Relaxed crystal structures

Fe6Co (R-3m), relaxed in r2SCAN:
{"group": "R-3m", "cell": {"a": 4.024, "c": 17.281}, "sites": [["Fe", "6c", 0, 0, 0.1415], ["Fe", "6c", 0, 0, 0.2867], ["Fe", "6c", 0, 0, 0.4299], ["Co", "3a", 0, 0, 0]]}

Fe4B (Pm-3m), relaxed in r2SCAN:
{"group": "Pm-3m", "cell": {"a": 3.873}, "sites": [["Fe", "1a", 0, 0, 0], ["Fe", "3c", 0, 0.5, 0.5], ["B", "1b", 0.5, 0.5, 0.5]]}

ErFe4B (P6/mmm), relaxed in r2SCAN:
{"group": "P6/mmm", "cell": {"a": 5.037, "c": 7.04}, "sites": [["Er", "1a", 0, 0, 0], ["Er", "1b", 0, 0, 0.5], ["Fe", "2c", "1/3", "2/3", 0], ["Fe", "6i", 0.5, 0, 0.285], ["B", "2d", "1/3", "2/3", 0.5]]}

Zr3Fe8Sn (R3m), relaxed in r2SCAN:
{"group": "R3m", "cell": {"a": 5.005, "c": 24.569}, "sites": [["Zr", "3a", 0, 0, 0], ["Zr", "3a", 0, 0, 0.1263], ["Zr", "3a", 0, 0, 0.503], ["Fe", "3a", 0, 0, 0.3137], ["Fe", "3a", 0, 0, 0.8135], ["Fe", "9b", 0.1663, 0.8337, 0.3974], ["Fe", "9b", 0.1675, 0.8325, 0.8963], ["Sn", "3a", 0, 0, 0.6269]]}

MgFe2 (Fd-3m), relaxed in r2SCAN:
{"group": "Fd-3m", "origin": 2, "cell": {"a": 7.038}, "sites": [["Mg", "8a", 0.125, 0.125, 0.125], ["Fe", "16d", 0.5, 0.5, 0.5]]}

LiFe2 (Fd-3m), relaxed in r2SCAN:
{"group": "Fd-3m", "origin": 2, "cell": {"a": 6.913}, "sites": [["Li", "8a", 0.125, 0.125, 0.125], ["Fe", "16d", 0.5, 0.5, 0.5]]}
